Monoclinic HfRuI4Br2 from first principles

HfRuI4Br2 was modelled from HfRuI6 (P-31m; itself a constructed crystal) by replacing 33.3% of the I by Br in an ordered pattern.

The geometry is from HSE06+D3 (VASP, 450 eV cutoff) under symmetry constraints. Values from r2SCAN+D3(BJ) (our DFT code) and the machine-learned potential PET-MAD-S 1.6+D3(BJ) follow a separate relaxation.

Computing times, on virtual CPUs of a shared AMD EPYC server
Method | k-points | One run
HSE06+D3 (VASP) | 2×2×2 | not given
r2SCAN+D3(BJ) (our DFT code) | 4×4×4 | 75 s on 1 CPU
TPSSh (VASP) | 3×3×2 | not given
PET-MAD-S 1.6+D3(BJ) | n/a | under 1 s on 1 CPU
One run is the wall time to compute the 8-atom cell from scratch, at fixed geometry with those k-points, plus any analysis of its bands, orbitals and charges, which differs between methods. Semilocal runs correct the energies, forces and stresses of HSE06+D3 (VASP) for a coarse k-mesh, and a single run's time leaves them out.

Spin-orbit coupling is left out of the properties listed below, though the crystal holds I. The formation energy's elemental references include the Br2 molecule and the I2 molecule. HSE06+D3 (VASP): In tests on layered crystals, this functional mostly had a layer's own lattice within 1%, but put the layers 2 to 3% too far apart. The HSE06+D3 k-mesh is coarse, which can put its gap about 0.1 eV off.

{"space_group": "C2/m (No. 12)", "abc_angstrom": [6.98, 12.916, 6.304], "angles": [90, 93.69, 90], "sites": [["Ru", "2c", 0, 0, 0.5], ["Br", "4i", 0.2909, 0, 0.2775], ["I", "8j", 0.3293, 0.3502, 0.2527], ["Hf", "2a", 0, 0, 0]]}

Property | HSE06+D3 | r2SCAN+D3(BJ) | PET-MAD-S 1.6+D3(BJ)
Band gap (eV) | 2.55 | 1.46 | n/a
Formation energy (eV/atom) | n/a | −1.089 | −1.108
Volume per atom (Å³) | 35.44 | 33.85 | 32.86
Bulk modulus (GPa) | n/a | n/a | 16
Shear modulus (GPa) | n/a | n/a | 12

In HSE06+D3 the gap is indirect; the valence edge is mainly Ru d.

At 0 K, HSE06+D3 finds no imaginary vibration at the zone centre, though rVV10 in our DFT code finds it unstable, with imaginary vibration at the zone centre (down to 48i cm⁻¹).